Relaxed crystal structures

TiNb4Sn2Si (I4/mcm), relaxed in PBEsol:
{"group": "I4/mcm", "cell": {"a": 10.557, "c": 5.018}, "sites": [["Ti", "4b", 0, 0.5, 0.25], ["Nb", "16k", 0.0725, 0.209, 0], ["Si", "4a", 0, 0, 0.25], ["Sn", "8h", 0.1643, 0.6643, 0]]}

Nb4VSn2Si (I4/mcm), relaxed in PBEsol:
{"group": "I4/mcm", "cell": {"a": 10.457, "c": 5.005}, "sites": [["V", "4b", 0, 0.5, 0.25], ["Nb", "16k", 0.0744, 0.211, 0], ["Si", "4a", 0, 0, 0.25], ["Sn", "8h", 0.1607, 0.6607, 0]]}

TiNb4AlSn2 (I4/mcm), relaxed in PBEsol:
{"group": "I4/mcm", "cell": {"a": 10.591, "c": 5.089}, "sites": [["Ti", "4b", 0, 0.5, 0.25], ["Nb", "16k", 0.0752, 0.2162, 0], ["Al", "4a", 0, 0, 0.25], ["Sn", "8h", 0.1635, 0.6635, 0]]}

MgNb4Sn2Ge (I4/mcm), relaxed in r2SCAN:
{"group": "I4/mcm", "cell": {"a": 10.669, "c": 5.18}, "sites": [["Mg", "4b", 0, 0.5, 0.25], ["Nb", "16k", 0.0747, 0.2132, 0], ["Ge", "4a", 0, 0, 0.25], ["Sn", "8h", 0.1655, 0.6655, 0]]}

ZrNb4Sn2Si (I4/mcm), relaxed in PBEsol:
{"group": "I4/mcm", "cell": {"a": 10.67, "c": 5.107}, "sites": [["Zr", "4b", 0, 0.5, 0.25], ["Nb", "16k", 0.0686, 0.2074, 0], ["Si", "4a", 0, 0, 0.25], ["Sn", "8h", 0.1717, 0.6717, 0]]}

TiNb4NiSn2 (I4/mcm), relaxed in r2SCAN:
{"group": "I4/mcm", "cell": {"a": 10.674, "c": 4.964}, "sites": [["Ti", "4b", 0, 0.5, 0.25], ["Nb", "16k", 0.0717, 0.2075, 0], ["Ni", "4a", 0, 0, 0.25], ["Sn", "8h", 0.1636, 0.6636, 0]]}
